Relaxed structures from a DFT study of aniline adsorbed on AlN(0001), with NH2 on three in four of the top Al atoms and NH3 on the rest

They can include metastable forms and reference structures, such as a clean host or a free molecule. Learned potentials proposed many of the starting structures, and made any amorphous part.

A slab (Al48C6H43N61), relaxed in r2SCAN+rVV10 with the first 57 atoms held:
158
Lattice="10.7517 0 0 -5.3759 9.3113 0 0 0 33" pbc="T T F"
H 1.787 0.009 5
H -0.886 1.552 5
H 1.786 3.095 5
H 7.163 3.113 5
H 4.49 4.656 5
H 1.787 6.216 5
H 7.163 6.199 5
H -0.885 7.759 5
H 1.787 9.303 5
N 7.169 0.002 6.022
N 4.48 1.552 6.023
N 9.854 1.552 6.022
N 1.793 3.106 6.022
N 7.169 3.103 6.022
N -0.896 4.656 6.023
N 4.478 4.656 6.022
N -3.583 6.209 6.023
N 1.793 6.206 6.022
N -0.897 7.76 6.023
N 4.48 7.759 6.023
N -3.583 9.31 6.023
Al 3.621 0.063 6.587
Al 0.896 1.552 6.617
Al 6.199 1.552 6.587
Al 3.62 3.041 6.587
Al -1.755 3.167 6.587
Al 0.823 4.656 6.587
Al 6.272 4.656 6.617
Al -1.755 6.144 6.587
Al 3.62 6.271 6.587
Al 0.896 7.76 6.617
Al 6.199 7.759 6.587
Al 3.621 9.248 6.587
N 3.584 0 8.482
N 8.96 0 8.482
N 0.896 1.552 8.482
N 6.272 1.552 8.482
N -1.792 3.104 8.482
N 3.584 3.104 8.482
N 0.896 4.656 8.482
N 6.272 4.656 8.482
N -1.792 6.207 8.482
N 3.584 6.207 8.482
N -4.48 7.759 8.482
N 0.896 7.759 8.482
Al 1.792 0 9.07
Al 7.168 0 9.07
Al -0.896 1.552 9.07
Al 4.48 1.552 9.07
Al 1.792 3.104 9.07
Al 7.168 3.104 9.07
Al -0.896 4.656 9.07
Al 4.48 4.656 9.07
Al -3.584 6.207 9.07
Al 1.792 6.207 9.07
Al -0.896 7.759 9.07
Al 4.48 7.759 9.07
N 1.79 0.005 10.948
N -0.89 1.551 10.948
N 7.164 3.109 10.948
N 7.163 6.203 10.948
N -0.891 7.756 10.948
N 1.789 9.305 10.947
N 4.478 1.553 10.957
N 1.788 3.102 10.953
N -0.895 4.655 10.957
N 4.482 4.655 10.953
N 1.791 6.21 10.954
N 4.48 7.758 10.957
Al 8.957 0.004 11.559
Al 0.897 1.552 11.584
Al 6.278 1.551 11.555
Al 3.578 3.108 11.568
Al 8.957 3.098 11.557
Al 0.901 4.657 11.571
Al 6.269 4.656 11.583
Al -1.798 6.21 11.557
Al 3.583 6.202 11.57
Al -4.474 7.761 11.56
Al 0.896 7.757 11.582
Al -1.794 9.303 11.556
N 8.955 0.004 13.437
N 6.279 1.549 13.432
N 8.955 3.096 13.433
N -1.802 6.207 13.436
N -4.472 7.764 13.439
N -1.791 9.298 13.434
N 0.899 1.551 13.465
N 3.574 3.102 13.454
N 0.896 4.662 13.46
N 6.266 4.657 13.463
N 3.588 6.205 13.456
N 0.896 7.756 13.463
Al 4.484 1.545 13.962
Al -0.908 4.651 13.976
Al 4.484 7.768 13.977
Al 1.798 0.005 14.073
Al 7.166 0.002 14.075
Al 9.854 1.55 14.074
Al 1.781 3.104 14.094
Al 7.167 3.102 14.072
Al 4.478 4.645 14.092
Al 1.799 6.215 14.09
Al 7.158 6.206 14.073
Al -0.894 7.746 14.065
N 1.89 0.054 15.936
N 4.518 1.461 15.888
N 9.882 1.495 15.935
N 1.651 3.143 15.94
N 7.203 3.148 15.932
N 4.512 4.548 15.93
N -0.989 4.655 15.915
N 7.076 6.242 15.937
N 1.91 6.31 15.937
N -0.875 7.649 15.931
N 4.549 7.837 15.916
N 1.745 9.303 15.947
H 5.356 0.927 16.175
H 3.66 0.986 16.215
H -0.062 2.043 16.238
H 6.323 3.56 16.244
H -1.873 4.188 16.195
H -0.971 5.637 16.235
H 5.393 7.325 16.225
H 1.848 8.32 16.212
H 4.592 8.836 16.197
H 4.58 2.393 16.3
H -0.194 4.129 16.286
H 7.049 5.307 16.331
H 3.706 7.41 16.304
H -0.038 8.084 16.303
H -1.63 8.197 16.334
H 7.936 0.434 16.36
H 1.136 0.589 16.353
H 9.101 1.965 16.38
H 7.203 2.237 16.377
H 1.822 4.033 16.385
H 2.628 5.74 16.367
H -2.85 6.652 16.361
H -3.579 8.45 16.364
H 2.056 2.425 16.526
H 3.759 4.16 16.477
H 5.03 5.191 16.51
H 1.089 6.311 16.527
H 0.601 9.291 18.327
H -0.922 8.66 18.6
N 5.126 0.05 18.871
H 6.557 2.27 18.921
C 4.622 1.333 19.004
C 5.49 2.434 19.024
H 2.563 0.719 19.129
C 3.247 1.561 19.147
C 4.992 3.719 19.17
H 5.683 4.555 19.178
C 2.761 2.852 19.296
C 3.624 3.944 19.304
H 1.692 3.005 19.404
H 3.239 4.949 19.429

A slab (Al48C6H43N61), relaxed in r2SCAN+rVV10 with the first 57 atoms held:
158
Lattice="10.7517 0 0 -5.3759 9.3113 0 0 0 33" pbc="T T F"
H 1.787 0.009 5
H -0.886 1.552 5
H 1.786 3.095 5
H 7.163 3.113 5
H 4.49 4.656 5
H 1.787 6.216 5
H 7.163 6.199 5
H -0.885 7.759 5
H 1.787 9.303 5
N 7.169 0.002 6.022
N 4.48 1.552 6.023
N 9.854 1.552 6.022
N 1.793 3.106 6.022
N 7.169 3.103 6.022
N -0.896 4.656 6.023
N 4.478 4.656 6.022
N -3.583 6.209 6.023
N 1.793 6.206 6.022
N -0.897 7.76 6.023
N 4.48 7.759 6.023
N -3.583 9.31 6.023
Al 3.621 0.063 6.587
Al 0.896 1.552 6.617
Al 6.199 1.552 6.587
Al 3.62 3.041 6.587
Al -1.755 3.167 6.587
Al 0.823 4.656 6.587
Al 6.272 4.656 6.617
Al -1.755 6.144 6.587
Al 3.62 6.271 6.587
Al 0.896 7.76 6.617
Al 6.199 7.759 6.587
Al 3.621 9.248 6.587
N 3.584 0 8.482
N 8.96 0 8.482
N 0.896 1.552 8.482
N 6.272 1.552 8.482
N -1.792 3.104 8.482
N 3.584 3.104 8.482
N 0.896 4.656 8.482
N 6.272 4.656 8.482
N -1.792 6.207 8.482
N 3.584 6.207 8.482
N -4.48 7.759 8.482
N 0.896 7.759 8.482
Al 1.792 0 9.07
Al 7.168 0 9.07
Al -0.896 1.552 9.07
Al 4.48 1.552 9.07
Al 1.792 3.104 9.07
Al 7.168 3.104 9.07
Al -0.896 4.656 9.07
Al 4.48 4.656 9.07
Al -3.584 6.207 9.07
Al 1.792 6.207 9.07
Al -0.896 7.759 9.07
Al 4.48 7.759 9.07
N 1.791 0.006 10.946
N 1.794 6.213 10.95
N 7.163 6.203 10.946
N -0.889 7.757 10.946
N -0.893 1.548 10.953
N 4.481 1.553 10.958
N 1.786 3.103 10.95
N 7.169 3.108 10.951
N -0.895 4.654 10.958
N 4.484 4.652 10.95
N 4.479 7.759 10.957
N 1.788 9.31 10.952
Al 8.954 0.002 11.568
Al 0.895 1.552 11.581
Al 6.279 1.556 11.568
Al 3.575 3.107 11.563
Al 8.96 3.096 11.569
Al 0.902 4.662 11.564
Al 6.272 4.654 11.582
Al -1.798 6.212 11.553
Al 3.585 6.199 11.565
Al -4.473 7.762 11.555
Al 0.898 7.759 11.583
Al -1.792 9.304 11.553
N 3.562 3.099 13.445
N 0.901 4.677 13.447
N -1.803 6.212 13.428
N 3.596 6.194 13.447
N -4.469 7.768 13.431
N -1.789 9.299 13.429
N 0.895 1.551 13.459
N 6.276 1.565 13.453
N -1.783 3.094 13.455
N 6.272 4.655 13.459
N 0.899 7.759 13.462
N 3.573 9.305 13.454
Al 4.474 1.548 13.965
Al -0.899 4.665 13.969
Al 4.489 7.754 13.973
Al 1.803 0.004 14.064
Al 7.155 0.005 14.091
Al 9.859 1.535 14.087
Al 1.766 3.112 14.073
Al 7.177 3.115 14.095
Al 4.484 4.631 14.08
Al 1.811 6.223 14.087
Al 7.161 6.211 14.065
Al -0.895 7.749 14.063
N 1.876 0.079 15.935
N 7.006 0.054 15.937
N 9.903 1.377 15.935
N 4.427 1.463 15.895
N 1.57 3.148 15.918
N 7.301 3.214 15.939
N 4.543 4.449 15.906
N -0.926 4.748 15.902
N 7.06 6.238 15.928
N 1.953 6.353 15.929
N -0.854 7.638 15.926
N 4.581 7.735 15.906
H 1.015 0.54 16.234
H 5.221 0.881 16.198
H 3.53 1.012 16.169
H -1.82 4.352 16.219
H -0.862 5.753 16.174
H 5.417 7.177 16.182
H -0.025 8.139 16.244
H 4.683 8.706 16.226
H 4.521 2.408 16.279
H -0.139 4.197 16.26
H 7.06 5.273 16.255
H 3.713 7.33 16.271
H 7.186 0.917 16.427
H 9.064 1.114 16.43
H -0.344 2.095 16.441
H 1.926 2.361 16.444
H 7.967 2.636 16.429
H 1.865 3.993 16.389
H 3.73 4.179 16.439
H 2.598 5.735 16.404
H -2.886 6.645 16.387
H -1.62 8.114 16.39
H -3.559 8.473 16.365
H 6.452 3.31 16.483
H 5.096 5.059 16.492
H 1.132 6.473 16.506
H 1.981 8.575 16.463
H 2.712 1.056 18.507
H 1.435 2.122 18.599
N 2.358 1.897 18.938
C 3.238 2.966 19.004
C 2.763 4.284 19.043
H 1.694 4.466 18.991
H 5.001 1.735 19.066
C 4.621 2.752 19.084
H 6.559 3.634 19.248
C 5.493 3.823 19.193
C 5.019 5.131 19.231
C 3.647 5.349 19.159
H 3.255 6.36 19.187
H 5.706 5.964 19.311

A slab (Al48C6H43N61), relaxed in r2SCAN+rVV10 with the first 57 atoms held:
158
Lattice="10.7517 0 0 -5.3759 9.3113 0 0 0 33" pbc="T T F"
H 1.787 0.009 5
H -0.886 1.552 5
H 1.786 3.095 5
H 7.163 3.113 5
H 4.49 4.656 5
H 1.787 6.216 5
H 7.163 6.199 5
H -0.885 7.759 5
H 1.787 9.303 5
N 7.169 0.002 6.022
N 4.48 1.552 6.023
N 9.854 1.552 6.022
N 1.793 3.106 6.022
N 7.169 3.103 6.022
N -0.896 4.656 6.023
N 4.478 4.656 6.022
N -3.583 6.209 6.023
N 1.793 6.206 6.022
N -0.897 7.76 6.023
N 4.48 7.759 6.023
N -3.583 9.31 6.023
Al 3.621 0.063 6.587
Al 0.896 1.552 6.617
Al 6.199 1.552 6.587
Al 3.62 3.041 6.587
Al -1.755 3.167 6.587
Al 0.823 4.656 6.587
Al 6.272 4.656 6.617
Al -1.755 6.144 6.587
Al 3.62 6.271 6.587
Al 0.896 7.76 6.617
Al 6.199 7.759 6.587
Al 3.621 9.248 6.587
N 3.584 0 8.482
N 8.96 0 8.482
N 0.896 1.552 8.482
N 6.272 1.552 8.482
N -1.792 3.104 8.482
N 3.584 3.104 8.482
N 0.896 4.656 8.482
N 6.272 4.656 8.482
N -1.792 6.207 8.482
N 3.584 6.207 8.482
N -4.48 7.759 8.482
N 0.896 7.759 8.482
Al 1.792 0 9.07
Al 7.168 0 9.07
Al -0.896 1.552 9.07
Al 4.48 1.552 9.07
Al 1.792 3.104 9.07
Al 7.168 3.104 9.07
Al -0.896 4.656 9.07
Al 4.48 4.656 9.07
Al -3.584 6.207 9.07
Al 1.792 6.207 9.07
Al -0.896 7.759 9.07
Al 4.48 7.759 9.07
N 1.791 0.007 10.946
N 7.163 6.203 10.946
N -0.889 7.757 10.946
N 7.164 -0.001 10.951
N -0.893 1.55 10.951
N 4.481 1.555 10.958
N 1.787 3.104 10.95
N 7.169 3.109 10.952
N -0.895 4.654 10.959
N 4.484 4.652 10.951
N 1.793 6.213 10.951
N 4.478 7.759 10.957
Al 8.954 0.004 11.566
Al 0.895 1.555 11.581
Al 6.278 1.557 11.568
Al 3.576 3.108 11.566
Al 8.959 3.097 11.568
Al 0.903 4.661 11.567
Al 6.271 4.655 11.583
Al -1.797 6.212 11.554
Al 3.585 6.2 11.565
Al -4.473 7.762 11.552
Al 0.898 7.76 11.582
Al -1.792 9.305 11.553
N -1.803 6.212 13.43
N 3.596 6.195 13.447
N -4.47 7.766 13.427
N -1.788 9.299 13.429
N 3.573 9.308 13.45
N 0.896 1.555 13.459
N 6.276 1.565 13.452
N -1.784 3.095 13.453
N 3.563 3.102 13.451
N 0.902 4.675 13.452
N 6.27 4.657 13.462
N 0.898 7.76 13.461
Al 4.475 1.549 13.969
Al -0.899 4.663 13.969
Al 4.489 7.758 13.967
Al 1.8 0.005 14.057
Al 7.156 0.007 14.09
Al 9.859 1.538 14.088
Al 1.769 3.11 14.086
Al 7.176 3.116 14.094
Al 4.483 4.635 14.085
Al 1.809 6.226 14.082
Al 7.16 6.213 14.064
Al -0.894 7.749 14.064
N 7.02 0.041 15.931
N 1.867 0.071 15.921
N 9.887 1.373 15.933
N 4.417 1.462 15.891
N 1.578 3.153 15.931
N 7.301 3.22 15.938
N 4.531 4.478 15.92
N -0.933 4.735 15.902
N 7.066 6.24 15.932
N 1.956 6.354 15.926
N -0.865 7.647 15.935
N 4.577 7.748 15.9
H 1.021 0.545 16.237
H 5.191 0.873 16.217
H 3.518 1.021 16.175
H -1.829 4.333 16.212
H 7.079 5.271 16.248
H -0.872 5.734 16.185
H 5.411 7.193 16.18
H -0.026 8.144 16.238
H 4.678 8.724 16.207
H 4.514 2.389 16.306
H -0.148 4.179 16.259
H 3.707 7.348 16.264
H -3.573 8.46 16.338
H 9.038 1.095 16.404
H 7.95 2.607 16.41
H 1.834 4.014 16.393
H 3.741 4.143 16.449
H 2.616 5.727 16.366
H -2.861 6.645 16.362
H -1.621 8.177 16.357
H 7.127 0.887 16.468
H -0.367 2.071 16.472
H 1.903 2.381 16.499
H 6.446 3.291 16.476
H 5.092 5.078 16.508
H 1.137 6.443 16.513
H 1.965 8.551 16.459
H -1.547 7.755 18.634
H -3.044 8.491 18.666
C 3.88 0.433 19.025
C 5.276 0.547 19.045
H 2.029 1.529 19.037
C 3.112 1.605 19.048
N -2.103 8.499 19.029
H 0.506 8.959 19.029
C 5.879 1.796 19.075
H 6.962 1.862 19.091
C 3.726 2.847 19.081
C 5.114 2.958 19.089
H 3.111 3.741 19.102
H 5.59 3.931 19.113

A slab (Al48C6H43N61), relaxed in r2SCAN+rVV10 with the first 57 atoms held:
158
Lattice="10.7517 0 0 -5.3759 9.3113 0 0 0 33" pbc="T T F"
H 1.787 0.009 5
H -0.886 1.552 5
H 1.786 3.095 5
H 7.163 3.113 5
H 4.49 4.656 5
H 1.787 6.216 5
H 7.163 6.199 5
H -0.885 7.759 5
H 1.787 9.303 5
N 7.169 0.002 6.022
N 4.48 1.552 6.023
N 9.854 1.552 6.022
N 1.793 3.106 6.022
N 7.169 3.103 6.022
N -0.896 4.656 6.023
N 4.478 4.656 6.022
N -3.583 6.209 6.023
N 1.793 6.206 6.022
N -0.897 7.76 6.023
N 4.48 7.759 6.023
N -3.583 9.31 6.023
Al 3.621 0.063 6.587
Al 0.896 1.552 6.617
Al 6.199 1.552 6.587
Al 3.62 3.041 6.587
Al -1.755 3.167 6.587
Al 0.823 4.656 6.587
Al 6.272 4.656 6.617
Al -1.755 6.144 6.587
Al 3.62 6.271 6.587
Al 0.896 7.76 6.617
Al 6.199 7.759 6.587
Al 3.621 9.248 6.587
N 3.584 0 8.482
N 8.96 0 8.482
N 0.896 1.552 8.482
N 6.272 1.552 8.482
N -1.792 3.104 8.482
N 3.584 3.104 8.482
N 0.896 4.656 8.482
N 6.272 4.656 8.482
N -1.792 6.207 8.482
N 3.584 6.207 8.482
N -4.48 7.759 8.482
N 0.896 7.759 8.482
Al 1.792 0 9.07
Al 7.168 0 9.07
Al -0.896 1.552 9.07
Al 4.48 1.552 9.07
Al 1.792 3.104 9.07
Al 7.168 3.104 9.07
Al -0.896 4.656 9.07
Al 4.48 4.656 9.07
Al -3.584 6.207 9.07
Al 1.792 6.207 9.07
Al -0.896 7.759 9.07
Al 4.48 7.759 9.07
N 1.79 0.006 10.945
N 1.787 3.102 10.95
N 1.794 6.213 10.95
N 7.163 6.202 10.946
N -0.889 7.757 10.946
N -0.893 1.549 10.952
N 4.481 1.554 10.957
N 7.169 3.108 10.952
N -0.895 4.654 10.958
N 4.485 4.652 10.95
N 4.478 7.759 10.959
N 1.788 9.31 10.952
Al 8.954 0.003 11.568
Al 0.895 1.553 11.581
Al 6.278 1.556 11.567
Al 3.577 3.108 11.563
Al 8.96 3.096 11.568
Al 0.904 4.662 11.564
Al 6.271 4.654 11.585
Al -1.798 6.212 11.554
Al 3.586 6.198 11.566
Al -4.473 7.761 11.554
Al 0.898 7.759 11.582
Al -1.793 9.305 11.552
N 3.566 3.101 13.445
N 0.905 4.676 13.446
N -1.803 6.213 13.428
N -4.47 7.765 13.43
N -1.792 9.301 13.427
N 0.896 1.552 13.459
N 6.274 1.564 13.452
N -1.782 3.095 13.454
N 6.271 4.654 13.465
N 3.598 6.191 13.45
N 0.898 7.76 13.461
N 3.573 9.307 13.454
Al 4.471 1.546 13.966
Al -0.895 4.665 13.967
Al 4.489 7.755 13.968
Al 1.8 0.004 14.064
Al 7.153 0.005 14.088
Al 9.861 1.538 14.091
Al 1.771 3.113 14.078
Al 7.181 3.112 14.092
Al 4.484 4.63 14.086
Al 1.811 6.224 14.085
Al 7.162 6.212 14.068
Al -0.898 7.752 14.061
N 1.856 0.079 15.93
N 6.996 0.068 15.934
N 9.887 1.374 15.938
N 4.409 1.491 15.901
N 1.589 3.124 15.911
N 7.287 3.211 15.936
N 4.546 4.449 15.932
N -0.914 4.753 15.89
N 7.057 6.226 15.934
N 1.923 6.384 15.93
N -0.861 7.666 15.923
N 4.558 7.73 15.903
H 0.986 0.52 16.231
H 5.205 0.927 16.222
H 3.514 1.04 16.178
H 4.484 2.456 16.244
H -1.797 4.366 16.236
H 7.095 5.252 16.236
H -0.85 5.751 16.176
H 5.396 7.182 16.184
H 3.682 7.311 16.238
H -0.045 8.195 16.233
H 4.645 8.701 16.227
H -0.132 4.207 16.264
H 7.176 0.948 16.396
H 9.03 1.114 16.402
H 1.831 2.287 16.427
H 3.682 4.299 16.435
H -2.894 6.646 16.394
H 1.058 6.561 16.427
H -1.638 8.129 16.381
H -3.546 8.48 16.376
H -0.384 2.09 16.47
H 7.972 2.682 16.455
H 6.434 3.316 16.47
H 1.84 3.919 16.479
H 5.105 5.109 16.458
H 2.433 5.691 16.459
H 1.988 8.606 16.474
N 2.266 4.619 18.815
H 0.741 2.452 18.974
C 0.188 3.385 19.023
C 0.881 4.6 18.983
C 0.155 5.793 19.026
H 0.68 6.742 18.974
H 9.037 2.42 19.135
C -1.196 3.372 19.107
H 2.744 3.792 19.137
C -1.918 4.561 19.148
H 2.72 5.461 19.133
C -1.23 5.769 19.106
H -1.775 6.705 19.121
H 7.752 4.547 19.195
